Relaxed structures from a DFT study of the reaction Si-H + CH3OH → Si-OCH3 + H2 of one molecule with one Si-H bond in hydrogenated amorphous silicon carbonitride (SiCN:H) with 39% H (modelled as Si36N22C28H54)

They can include metastable forms, forms that only their symmetry keeps from distorting, and reference structures, such as a clean host or a free molecule. Many lattices were held, and may come from another functional. Learned potentials proposed many of the starting structures, and made any amorphous part.

A cell of the film with the gas or its products, at a minimum along the reaction's path (29 C, 58 H, 22 N, 1 O and 36 Si atoms), relaxed in r2SCAN+rVV10:
146
Lattice="11.5693 0.2679 -0.4327 0.2692 11.4984 0.0281 -0.4302 0.0328 11.6362" pbc="T T T"
H 5.548 7.998 -0.023
C 7.876 11.09 0.112
Si 8.82 1.003 0.329
H 8.315 3.422 0.329
N 4.963 3.05 0.414
C 5.377 6.987 0.363
H 0.38 3.499 0.612
H 0.466 5.432 0.632
H 11.429 8.496 0.713
H 3.581 9.783 0.714
C 0.184 2.45 0.81
C 8.024 2.612 1.015
Si 3.412 3.718 0.98
Si 3.674 6.837 1.099
H 6.144 6.781 1.117
C 0.743 8.879 1.127
H 4.79 10.874 1.06
C 5.062 0.301 1.244
Si 1.774 1.549 1.209
H 11.02 2.717 1.181
Si 0.362 10.706 1.202
C 10.177 0.313 1.564
Si 6.284 3.114 1.577
Si 6.98 11.04 1.813
H 10.713 1.211 1.901
H 8.578 2.836 1.946
N 1.794 11.456 1.855
H 6.456 4.542 1.965
C 3.369 5.241 1.98
C 2.914 2.439 2.294
H 4.055 8.954 2.329
H 11.557 6.894 2.435
C 3.46 8.053 2.516
Si 4.318 1.272 2.62
H 4.285 5.096 2.581
Si 1.649 8.466 2.719
N 6.261 9.795 2.844
N 7.798 0.359 2.966
N 5.733 2.231 2.993
H 6.835 8.988 3.095
Si 9.7 11.277 3.241
H 9.667 9.791 3.327
Si 2.116 5.501 3.439
C 0.906 6.912 3.391
Si 2.115 11.346 3.535
H 5.623 6.767 3.677
N 1.443 9.795 3.827
Si 2.088 2.673 3.923
N 1.14 4.123 3.907
Si 6.886 1.418 3.998
C 3.917 11.591 3.952
Si 4.29 7.33 4.059
N 1.043 1.275 4.154
H 7.346 3.578 4.28
Si 5.337 10.379 4.25
H 0.636 7.044 4.449
N 7.757 2.726 4.664
H 10.764 5.738 4.673
N 3.332 5.924 4.663
H 1.152 9.511 4.75
N 10.547 11.748 4.814
Si 11.388 1.605 4.921
N 10.513 3.107 4.92
H 5.443 4.422 4.937
C 5.91 0.364 5.164
Si -0.015 4.238 5.242
C 4.745 8.806 5.189
H 9.597 8.649 5.27
H 8.575 5.58 5.42
Si 4.168 1.078 5.475
C 3.227 2.788 5.451
Si 4.073 4.53 5.499
Si 8.978 3.145 5.795
H 3.872 9.11 5.785
H 5.515 8.471 5.902
H 8.389 9.734 5.98
H 6.51 0.201 6.068
C 9.393 9.314 6.115
H 1.572 10.184 6.233
Si 10.692 10.648 6.247
C 8.615 4.909 6.285
H 0.854 8.556 6.341
H 6.062 2.7 6.438
N 0.946 4.253 6.687
N 0.75 1.49 6.826
H 7.632 4.946 6.77
H 1.496 5.108 6.794
C 0.843 9.566 6.777
Si 1.918 2.825 6.894
N 3.836 0.352 6.988
H 9.356 5.309 6.987
H 9.388 8.704 7.025
H 5.814 2.723 7.144
H 4.501 10.911 7.068
N 4.098 5.008 7.156
N 8.623 2.204 7.261
H 4.096 6.017 7.288
H 7.734 2.656 7.514
C 10.658 11.523 7.931
H 7.147 11.097 7.982
H 2.941 8.71 8.328
Si 0.347 0.875 8.377
Si 8.841 0.948 8.439
Si 1.715 9.562 8.426
Si 3.332 0.871 8.534
C 2.825 2.715 8.528
Si 4.044 4.131 8.637
N 7.781 11.355 8.732
H 11.207 5.026 8.848
H 0.741 6.041 8.755
C 2.087 11.326 8.918
H 6.306 5.56 9.033
O 5.545 3.6 9.097
H 7.5 4.255 9.159
H 9.302 8.638 9.181
H 10.88 6.733 9.255
H 5.596 1.209 9.367
C 6.506 4.578 9.486
Si 10.935 10.374 9.45
N 0.182 2.192 9.563
H 3.652 5.175 9.603
C 0.095 5.71 9.573
N 0.66 8.921 9.682
C 4.7 0.757 9.797
H 6.681 9.291 9.836
C 9.429 9.387 9.978
H 5.189 11.189 9.987
H 8.517 2.647 10.129
Si 1.767 2.715 10.102
Si 7.792 10.249 10.107
C 9.008 1.666 10.21
Si 10.804 1.844 10.477
H 6.501 4.688 10.576
H 3.603 9.48 10.661
Si 1.932 11.289 10.747
H 9.681 8.824 10.883
C 0.068 11.304 11.109
N 1.96 4.071 11.192
Si 1.04 5.548 11.158
H 5.07 6.314 11.174
Si 1.392 8.537 11.25
C 2.327 1.399 11.288
C 2.78 9.745 11.336
H 6.622 11.68 11.276
Si 4.168 1.433 11.456
N 2.013 6.943 11.469

A cell of the film after the reaction, with the volatile product taken out (29 C, 56 H, 22 N, 1 O and 36 Si atoms), relaxed in r2SCAN+rVV10:
144
Lattice="11.5693 0.2679 -0.4327 0.2692 11.4984 0.0281 -0.4302 0.0328 11.6362" pbc="T T T"
H 5.548 7.978 -0.06
C 7.874 11.107 0.128
Si 8.821 1.019 0.334
H 8.317 3.442 0.331
N 4.963 3.051 0.398
C 5.382 6.981 0.362
H 0.383 3.511 0.61
H 0.47 5.437 0.633
H 11.427 8.508 0.731
H 3.574 9.792 0.72
C 0.181 2.462 0.81
C 8.024 2.63 1.016
Si 3.412 3.727 0.972
Si 3.678 6.845 1.098
H 6.145 6.812 1.129
C 0.741 8.89 1.14
H 4.787 10.878 1.085
Si 1.769 1.56 1.215
H 11.015 2.736 1.18
Si 0.359 10.718 1.213
C 5.057 0.309 1.256
C 10.174 0.329 1.574
Si 6.28 3.129 1.568
Si 6.98 11.065 1.829
H 10.711 1.226 1.911
H 8.571 2.856 1.95
H 6.444 4.561 1.943
N 1.791 11.469 1.866
C 3.368 5.248 1.98
C 2.91 2.454 2.296
H 4.063 8.965 2.329
H 11.562 6.909 2.443
C 3.468 8.063 2.516
Si 4.314 1.29 2.626
H 4.283 5.1 2.58
Si 1.656 8.478 2.727
N 6.271 9.82 2.866
N 7.793 0.397 2.979
N 5.723 2.258 2.99
H 6.853 9.021 3.124
Si 9.69 11.298 3.25
H 9.642 9.811 3.33
Si 2.118 5.51 3.445
C 0.911 6.924 3.399
Si 2.117 11.36 3.545
H 5.634 6.785 3.685
N 1.457 9.805 3.839
C 3.651 0.115 3.934
Si 2.09 2.686 3.932
N 1.141 4.136 3.925
Si 6.877 1.461 4.006
Si 4.298 7.346 4.061
N 1.042 1.29 4.163
H 7.31 3.632 4.297
Si 5.341 10.405 4.266
H 0.643 7.053 4.457
N 7.732 2.78 4.666
H 10.769 5.748 4.693
N 3.34 5.938 4.662
N 10.275 0.258 4.789
H 1.161 9.521 4.76
Si 11.382 1.613 4.929
N 10.501 3.113 4.94
H 5.454 4.447 5.025
C 5.913 0.403 5.18
C 4.746 8.825 5.196
Si -0.018 4.242 5.262
H 9.566 8.67 5.278
Si 4.169 1.096 5.489
C 3.23 2.803 5.465
Si 4.06 4.556 5.526
H 8.622 5.6 5.455
Si 8.954 3.159 5.806
H 3.869 9.123 5.789
H 5.512 8.487 5.912
H 8.366 9.763 5.991
H 6.523 0.241 6.077
C 9.367 9.336 6.123
H 1.551 10.186 6.247
C 8.631 4.923 6.316
H 0.825 8.56 6.345
Si 10.674 10.661 6.256
N 0.941 4.248 6.707
N 0.749 1.487 6.83
H 7.64 4.975 6.782
H 1.493 5.099 6.826
C 0.819 9.568 6.787
Si 1.916 2.821 6.903
N 3.832 0.343 6.99
H 9.368 5.3 7.035
H 9.359 8.726 7.033
H 4.501 10.903 7.055
N 8.527 2.151 7.215
N 4.016 5.022 7.187
H 7.557 2.476 7.353
H 4.064 6.023 7.36
C 10.642 11.539 7.94
H 7.109 11.115 8.015
H 2.917 8.699 8.334
Si 0.341 0.876 8.381
Si 8.813 0.955 8.443
Si 1.695 9.556 8.434
Si 3.323 0.846 8.539
C 2.833 2.688 8.527
Si 4.131 4.032 8.591
O 5.68 3.441 8.745
H 11.21 5.038 8.846
H 6.447 5.399 8.849
H 0.738 6.059 8.756
N 7.768 11.351 8.751
C 2.073 11.318 8.923
H 7.625 4.081 8.987
H 9.293 8.647 9.2
C 6.615 4.395 9.264
H 10.876 6.744 9.258
H 5.581 1.18 9.37
Si 10.923 10.387 9.461
N 0.185 2.198 9.563
C 0.093 5.723 9.573
H 3.93 4.976 9.705
N 0.642 8.925 9.695
C 4.687 0.733 9.808
H 6.671 9.293 9.87
C 9.42 9.398 9.996
H 5.176 11.168 10.014
Si 1.773 2.72 10.099
H 8.516 2.659 10.14
Si 7.783 10.255 10.129
C 9.005 1.679 10.211
H 6.524 4.448 10.355
Si 10.802 1.854 10.478
H 3.594 9.487 10.666
Si 1.923 11.294 10.753
H 9.68 8.836 10.899
C 0.061 11.314 11.118
N 1.966 4.084 11.18
Si 1.041 5.558 11.155
H 5.093 6.277 11.201
H 6.351 0.197 11.262
C 2.319 1.405 11.293
Si 1.383 8.546 11.259
C 2.773 9.753 11.342
Si 4.158 1.427 11.461
N 2.012 6.953 11.47

A cell of the film after the reaction, with the volatile product taken out (29 C, 56 H, 22 N, 1 O and 36 Si atoms), relaxed in r2SCAN+rVV10:
144
Lattice="11.5693 0.2679 -0.4327 0.2692 11.4984 0.0281 -0.4302 0.0328 11.6362" pbc="T T T"
C 7.873 11.11 0.13
Si 8.819 1.023 0.336
H 8.318 3.446 0.336
N 4.961 3.052 0.399
C 5.382 6.962 0.359
H 0.384 3.513 0.61
H 0.447 5.444 0.588
H 11.428 8.508 0.733
H 3.574 9.794 0.721
C 0.181 2.465 0.812
C 8.023 2.634 1.019
Si 3.409 3.729 0.973
Si 3.678 6.843 1.099
H 6.146 6.939 1.144
C 0.741 8.892 1.142
H 4.786 10.879 1.089
Si 1.767 1.561 1.217
H 11.014 2.74 1.181
Si 0.357 10.72 1.215
C 5.055 0.311 1.259
C 10.172 0.331 1.575
Si 6.278 3.132 1.569
Si 6.979 11.068 1.832
H 10.71 1.228 1.913
H 6.441 4.565 1.943
N 1.79 11.47 1.868
H 8.568 2.857 1.954
C 3.364 5.249 1.982
C 2.909 2.455 2.297
H 4.065 8.966 2.328
H 11.564 6.91 2.437
C 3.47 8.064 2.515
Si 4.313 1.293 2.628
H 4.28 5.099 2.582
Si 1.657 8.479 2.728
N 6.272 9.822 2.87
N 7.792 0.401 2.981
N 5.722 2.262 2.991
H 6.862 9.032 3.135
H 9.637 9.813 3.331
Si 9.688 11.3 3.252
Si 2.117 5.511 3.447
C 0.911 6.925 3.397
Si 2.117 11.361 3.547
H 5.634 6.787 3.687
N 1.459 9.805 3.842
C 3.65 0.118 3.937
Si 2.089 2.687 3.933
N 1.14 4.136 3.926
Si 6.875 1.466 4.008
Si 4.299 7.348 4.061
N 1.042 1.291 4.165
H 7.309 3.638 4.296
Si 5.341 10.408 4.269
H 0.638 7.055 4.454
N 7.728 2.786 4.668
H 10.766 5.747 4.69
N 3.341 5.94 4.662
N 10.274 0.258 4.791
H 1.17 9.517 4.764
Si 11.38 1.613 4.93
N 10.498 3.112 4.94
H 5.454 4.447 5.034
C 5.913 0.407 5.183
C 4.746 8.827 5.197
Si -0.021 4.242 5.261
H 9.563 8.669 5.282
Si 4.168 1.099 5.491
C 3.23 2.805 5.467
Si 4.058 4.56 5.529
H 8.642 5.606 5.465
Si 8.951 3.16 5.807
H 3.867 9.123 5.79
H 5.511 8.489 5.914
H 8.362 9.766 5.988
H 6.524 0.245 6.079
C 9.362 9.338 6.125
H 1.547 10.181 6.248
C 8.636 4.924 6.322
Si 10.671 10.661 6.258
H 0.818 8.556 6.355
N 0.936 4.245 6.706
N 0.746 1.488 6.832
H 7.64 4.981 6.776
H 1.489 5.097 6.822
C 0.815 9.566 6.791
Si 1.914 2.821 6.903
N 3.828 0.345 6.992
H 9.348 8.732 7.037
H 9.367 5.292 7.051
H 4.487 10.901 7.054
N 8.52 2.147 7.211
N 4.007 5.027 7.188
H 7.546 2.462 7.34
H 4.038 6.028 7.361
C 10.64 11.54 7.943
H 7.093 11.13 8.024
H 2.914 8.701 8.336
Si 0.338 0.878 8.383
Si 8.81 0.956 8.444
Si 1.692 9.558 8.437
Si 3.321 0.849 8.54
C 2.83 2.691 8.528
Si 4.129 4.034 8.589
O 5.677 3.439 8.729
H 0.81 6.087 8.738
H 11.276 5.049 8.777
N 7.766 11.35 8.752
H 6.439 5.398 8.86
C 2.071 11.32 8.925
H 7.623 4.082 8.959
H 10.914 6.746 9.198
H 9.293 8.645 9.208
C 6.617 4.386 9.254
H 5.58 1.185 9.374
C 0.141 5.734 9.53
Si 10.921 10.389 9.464
N 0.182 2.201 9.565
H 3.938 4.976 9.708
N 0.641 8.928 9.699
C 4.685 0.737 9.81
H 6.668 9.294 9.875
C 9.418 9.4 10
H 5.175 11.171 10.014
Si 1.771 2.722 10.1
H 8.517 2.664 10.141
Si 7.781 10.256 10.132
C 9.004 1.683 10.213
H 6.54 4.418 10.347
Si 10.8 1.857 10.48
H 3.594 9.494 10.667
Si 1.921 11.297 10.755
H 9.678 8.843 10.907
Si 1.046 5.563 11.136
C 0.06 11.317 11.12
N 1.966 4.087 11.179
H 6.35 0.2 11.264
C 2.317 1.407 11.294
H 5.133 6.16 11.309
Si 1.384 8.548 11.262
C 2.772 9.756 11.343
H 5.073 7.927 11.434
Si 4.156 1.428 11.463
N 2.013 6.955 11.472

A cell of the film after the gas was taken out (28 C, 54 H, 22 N and 36 Si atoms), relaxed in r2SCAN+rVV10:
140
Lattice="11.5693 0.2679 -0.4327 0.2692 11.4984 0.0281 -0.4302 0.0328 11.6362" pbc="T T T"
C 7.803 11.076 0.088
Si 8.747 0.993 0.287
H 8.2 3.406 0.253
C 5.305 6.901 0.308
N 4.89 2.994 0.368
H 0.328 3.466 0.539
H 0.405 5.37 0.551
H 11.349 8.464 0.697
H 3.493 9.748 0.68
C 0.114 2.422 0.752
Si 3.343 3.682 0.922
C 7.944 2.602 0.962
H 10.949 2.713 1.122
Si 3.605 6.793 1.057
H 6.075 6.829 1.083
C 0.663 8.846 1.103
H 4.714 10.826 1.052
C 4.981 0.261 1.213
Si 1.695 1.513 1.165
Si 0.28 10.676 1.17
C 10.099 0.298 1.528
Si 6.205 3.086 1.532
Si 6.908 11.03 1.79
N 1.715 11.424 1.819
H 10.64 1.193 1.867
H 8.512 2.854 1.876
H 6.36 4.518 1.911
C 3.289 5.199 1.941
C 2.833 2.409 2.248
H 3.992 8.917 2.287
H 11.492 6.862 2.394
H 4.206 5.048 2.54
C 3.396 8.015 2.472
Si 4.24 1.248 2.581
Si 1.583 8.433 2.687
N 6.206 9.78 2.826
N 7.718 0.366 2.939
N 5.648 2.215 2.953
H 6.799 8.992 3.091
Si 9.613 11.259 3.202
H 9.559 9.771 3.269
Si 2.043 5.464 3.408
C 0.838 6.878 3.356
Si 2.046 11.315 3.499
H 5.558 6.735 3.647
N 1.389 9.76 3.798
Si 2.014 2.639 3.885
N 1.066 4.09 3.886
C 3.848 11.569 3.915
Si 6.802 1.426 3.973
Si 4.224 7.301 4.021
N 0.967 1.243 4.115
Si 5.27 10.362 4.223
H 7.244 3.604 4.254
H 0.562 7.007 4.413
N 7.651 2.75 4.636
N 3.263 5.896 4.63
H 10.689 5.695 4.66
H 1.101 9.476 4.722
N 10.469 11.702 4.769
Si 11.303 1.558 4.878
N 10.425 3.06 4.892
H 5.373 4.394 4.96
C 5.839 0.362 5.144
Si -0.094 4.191 5.222
H 9.476 8.618 5.234
C 4.674 8.783 5.151
Si 4.091 1.045 5.446
C 3.154 2.753 5.421
Si 3.988 4.514 5.484
H 8.512 5.569 5.542
H 3.795 9.08 5.743
Si 8.885 3.106 5.77
H 5.438 8.444 5.869
H 8.277 9.734 5.909
H 6.442 0.201 6.045
C 9.269 9.295 6.069
H 1.466 10.115 6.212
Si 10.591 10.606 6.21
H 0.73 8.493 6.299
C 8.597 4.85 6.364
N 0.863 4.183 6.669
C 0.728 9.498 6.745
N 0.665 1.42 6.779
H 1.415 5.032 6.804
N 3.742 0.266 6.935
Si 1.833 2.752 6.854
H 7.656 4.877 6.927
H 9.397 5.192 7.03
H 9.233 8.695 6.984
H 4.432 10.836 6.992
N 8.456 2.068 7.152
N 3.991 4.92 7.163
H 7.49 2.401 7.289
H 4.1 5.894 7.427
H 5.425 2.881 7.947
H 7.111 10.982 7.945
C 10.565 11.477 7.899
Si 0.263 0.816 8.334
H 2.822 8.623 8.294
Si 8.742 0.898 8.4
Si 4.246 3.707 8.367
Si 1.602 9.482 8.394
Si 3.227 0.758 8.484
C 2.744 2.593 8.467
H 11.211 4.99 8.736
H 0.699 6.065 8.698
N 7.687 11.306 8.717
C 1.985 11.242 8.879
H 10.807 6.669 9.186
H 9.209 8.593 9.167
H 5.508 1.096 9.308
Si 10.841 10.331 9.424
N 0.118 2.145 9.511
C 0.054 5.682 9.495
H 4.58 4.375 9.64
N 0.555 8.864 9.663
C 4.602 0.683 9.758
H 6.591 9.253 9.845
Si 1.714 2.672 10.037
C 9.339 9.343 9.963
H 5.102 11.123 9.984
H 8.446 2.634 10.064
Si 7.708 10.209 10.101
C 8.927 1.648 10.157
Si 10.728 1.811 10.424
H 3.513 9.44 10.627
Si 1.841 11.244 10.709
H 9.602 8.78 10.864
N 1.934 4.051 11.101
Si 0.986 5.511 11.085
C -0.022 11.267 11.073
C 2.243 1.356 11.242
H 5.034 6.122 11.225
Si 1.304 8.498 11.224
H 6.547 11.659 11.249
C 2.692 9.707 11.303
Si 4.08 1.377 11.42
N 1.941 6.909 11.43
H 5.014 7.885 11.419

A cell of the film with the gas or its products, at a minimum along the reaction's path (29 C, 58 H, 22 N, 1 O and 36 Si atoms), relaxed in r2SCAN+rVV10:
146
Lattice="11.5693 0.2679 -0.4327 0.2692 11.4984 0.0281 -0.4302 0.0328 11.6362" pbc="T T T"
H 5.514 8.074 -0.15
C 7.869 11.257 0.09
Si 8.815 1.168 0.288
H 8.269 3.583 0.255
C 5.356 7.076 0.277
N 4.953 3.155 0.36
H 0.395 3.632 0.536
H 0.468 5.529 0.543
C 0.179 2.588 0.748
H 11.408 8.631 0.696
H 3.559 9.905 0.667
Si 3.406 3.846 0.912
C 8.011 2.777 0.962
H 6.139 6.914 1.025
Si 3.66 6.958 1.047
H 11.014 2.881 1.118
C 0.722 9.013 1.1
H 4.774 10.991 1.054
C 5.042 0.427 1.208
Si 1.759 1.678 1.16
Si 0.342 10.843 1.168
C 10.164 0.469 1.528
Si 6.266 3.253 1.525
N 1.51 0.089 1.785
Si 6.971 11.201 1.788
H 10.709 1.36 1.87
H 8.573 3.028 1.879
H 6.415 4.687 1.898
C 3.355 5.364 1.929
C 2.896 2.575 2.24
H 4.055 9.081 2.277
H 11.557 7.026 2.387
H 4.27 5.214 2.53
C 3.461 8.178 2.462
Si 4.303 1.417 2.575
Si 1.647 8.597 2.681
N 6.271 9.946 2.818
N 7.78 0.535 2.936
N 5.711 2.383 2.947
H 6.869 9.165 3.091
Si 9.674 11.427 3.198
C 0.903 7.041 3.349
H 9.616 9.938 3.26
Si 2.11 5.628 3.401
Si 2.112 11.479 3.492
H 5.624 6.903 3.644
N 1.457 9.923 3.793
C 3.644 0.239 3.878
Si 2.08 2.803 3.881
N 1.132 4.254 3.879
Si 6.863 1.594 3.969
Si 4.288 7.468 4.016
N 1.032 1.406 4.109
Si 5.331 10.529 4.215
H 7.3 3.772 4.259
H 0.628 7.169 4.406
N 7.715 2.917 4.63
N 3.329 6.059 4.62
N 10.259 0.367 4.737
H 10.751 5.856 4.653
H 1.195 9.634 4.723
Si 11.368 1.719 4.871
N 10.493 3.22 4.878
H 5.438 4.568 4.972
C 5.901 0.528 5.138
C 4.725 8.956 5.137
Si -0.028 4.353 5.215
H 9.529 8.795 5.208
Si 4.151 1.207 5.442
C 3.217 2.917 5.416
Si 4.049 4.686 5.492
H 8.535 5.725 5.54
H 3.838 9.247 5.718
Si 8.957 3.264 5.758
H 5.469 8.625 5.875
H 6.506 0.359 6.037
H 8.336 9.858 5.977
C 9.346 9.442 6.072
H 1.527 10.287 6.215
Si 10.652 10.769 6.204
H 0.793 8.662 6.288
C 8.667 5.005 6.356
N 0.925 4.344 6.663
C 0.787 9.665 6.74
N 0.725 1.582 6.774
Si 1.895 2.913 6.848
H 1.481 5.191 6.801
N 3.788 0.417 6.923
H 7.745 4.992 6.946
H 9.473 5.37 7.002
H 6.535 6.787 7.031
H 9.376 8.813 6.969
H 4.429 10.965 6.966
N 8.52 2.232 7.144
N 4.043 5.082 7.167
H 7.554 2.567 7.273
H 4.223 6.043 7.469
H 5.476 3.005 7.882
C 10.622 11.641 7.895
C 6.518 7.275 8.008
H 7.15 8.172 7.968
H 7.113 11.204 7.966
Si 0.323 0.978 8.329
Si 4.319 3.848 8.337
O 5.155 7.606 8.275
H 2.864 8.778 8.296
Si 8.802 1.065 8.394
Si 1.655 9.639 8.392
Si 3.284 0.912 8.475
C 2.808 2.747 8.459
H 11.26 5.152 8.734
H 0.747 6.225 8.687
N 7.745 11.473 8.714
H 6.925 6.581 8.754
C 2.04 11.401 8.874
H 10.861 6.832 9.186
H 5.064 7.86 9.204
H 9.259 8.769 9.163
H 5.564 1.263 9.301
Si 10.895 10.5 9.421
N 0.182 2.308 9.506
C 0.107 5.845 9.488
H 4.708 4.48 9.615
N 0.6 9.028 9.661
C 4.661 0.842 9.751
H 6.629 9.45 9.88
Si 1.781 2.834 10.028
C 9.387 9.516 9.962
H 5.168 11.283 9.976
H 8.508 2.804 10.059
Si 7.764 10.394 10.106
C 8.99 1.818 10.152
Si 10.791 1.979 10.419
H 3.564 9.61 10.607
Si 1.899 11.409 10.703
H 9.651 8.951 10.862
N 1.999 4.215 11.089
Si 1.046 5.672 11.074
H 5.044 6.355 11.124
C 0.036 11.434 11.07
H 6.345 0.346 11.224
C 2.305 1.52 11.236
Si 1.356 8.662 11.217
C 2.748 9.869 11.293
Si 4.141 1.538 11.413
N 1.996 7.074 11.421

A cell of the film with the gas or its products, at a minimum along the reaction's path (29 C, 58 H, 22 N, 1 O and 36 Si atoms), relaxed in r2SCAN+rVV10:
146
Lattice="11.5693 0.2679 -0.4327 0.2692 11.4984 0.0281 -0.4302 0.0328 11.6362" pbc="T T T"
C 7.87 11.274 0.062
H 8.271 3.599 0.234
Si 8.815 1.184 0.263
N 4.956 3.167 0.333
C 5.374 7.073 0.287
H 0.398 3.646 0.515
H 0.487 5.557 0.534
H 3.56 9.92 0.639
C 0.181 2.601 0.724
H 11.411 8.64 0.66
C 8.013 2.792 0.94
Si 3.408 3.856 0.888
Si 3.663 6.971 1.026
H 4.774 11 1.026
Si 1.76 1.689 1.134
H 11.015 2.891 1.093
H 6.136 7.023 1.072
C 0.727 9.021 1.068
Si 0.344 10.853 1.138
C 5.042 0.435 1.184
C 10.166 0.479 1.5
Si 6.268 3.264 1.502
N 1.512 0.1 1.758
H 10.714 1.369 1.842
Si 6.972 11.209 1.759
H 8.575 3.043 1.859
H 6.414 4.697 1.881
C 3.353 5.375 1.903
C 2.898 2.585 2.215
H 4.055 9.094 2.254
H 11.556 7.036 2.364
C 3.459 8.191 2.439
H 4.27 5.228 2.502
Si 4.304 1.423 2.551
Si 1.646 8.608 2.653
N 6.272 9.954 2.792
N 7.782 0.542 2.908
N 5.712 2.389 2.921
H 6.875 9.176 3.067
H 9.626 9.95 3.238
Si 9.677 11.439 3.171
C 0.903 7.052 3.323
Si 2.111 5.639 3.375
Si 2.11 11.489 3.466
H 5.622 6.913 3.612
N 1.449 9.934 3.764
C 3.642 0.244 3.855
Si 6.865 1.599 3.941
Si 2.079 2.814 3.854
N 1.133 4.265 3.852
Si 4.288 7.476 3.993
N 1.03 1.418 4.081
H 7.289 3.774 4.238
Si 5.333 10.534 4.192
H 0.63 7.183 4.38
N 7.718 2.922 4.6
H 10.762 5.876 4.628
N 3.33 6.066 4.593
N 10.258 0.387 4.711
H 1.175 9.647 4.691
Si 11.368 1.737 4.845
N 10.494 3.242 4.856
H 5.436 4.565 4.909
C 5.903 0.535 5.111
C 4.731 8.959 5.119
Si -0.023 4.371 5.19
H 9.519 8.809 5.2
Si 4.154 1.215 5.415
C 3.218 2.925 5.388
H 8.585 5.749 5.448
Si 4.057 4.685 5.452
Si 8.954 3.291 5.728
H 3.845 9.256 5.7
H 5.474 8.619 5.857
H 8.327 9.909 5.915
H 6.506 0.373 6.012
C 9.326 9.477 6.046
H 1.519 10.299 6.181
Si 10.647 10.79 6.179
C 8.64 5.042 6.283
H 0.783 8.676 6.265
N 0.935 4.364 6.636
N 0.729 1.6 6.747
C 0.781 9.681 6.712
Si 1.9 2.929 6.821
H 7.672 5.06 6.796
H 1.496 5.209 6.765
N 3.81 0.437 6.905
H 9.402 5.402 6.984
H 9.317 8.867 6.957
H 4.501 11.007 6.967
N 8.532 2.28 7.133
N 4.073 5.089 7.124
H 7.575 2.631 7.284
H 4.327 6.045 7.392
H 7.149 7.227 7.851
H 7.16 11.191 7.919
C 10.622 11.664 7.867
H 5.52 3.084 8.032
Si 0.325 0.996 8.301
Si 4.299 3.898 8.349
H 2.87 8.797 8.261
Si 8.806 1.096 8.37
C 2.81 2.767 8.434
Si 1.658 9.659 8.36
Si 3.291 0.93 8.452
O 5.236 7.465 8.502
H 11.237 5.165 8.737
H 6.512 5.813 8.729
H 0.729 6.223 8.663
C 6.539 6.911 8.702
N 7.747 11.511 8.685
C 2.042 11.42 8.845
H 9.253 8.79 9.126
H 10.86 6.853 9.179
H 5.569 1.256 9.28
H 4.724 7.354 9.318
Si 10.897 10.515 9.391
N 0.182 2.325 9.48
C 0.097 5.856 9.477
H 4.557 4.609 9.621
H 6.997 7.281 9.626
N 0.606 9.044 9.63
C 4.661 0.848 9.73
H 6.628 9.487 9.827
C 9.387 9.534 9.927
Si 1.779 2.848 10.003
H 8.516 2.828 10.04
H 5.152 11.286 9.957
C 8.993 1.839 10.13
Si 7.763 10.417 10.07
Si 10.794 1.994 10.395
H 3.573 9.626 10.58
Si 1.902 11.423 10.674
H 9.647 8.965 10.826
C 0.039 11.447 11.042
N 1.998 4.226 11.067
Si 1.053 5.687 11.053
H 6.344 0.361 11.197
C 2.306 1.533 11.21
H 5.118 6.264 11.239
Si 1.364 8.676 11.185
C 2.754 9.883 11.262
Si 4.143 1.549 11.389
N 2.016 7.088 11.381
H 5.091 8.05 11.385
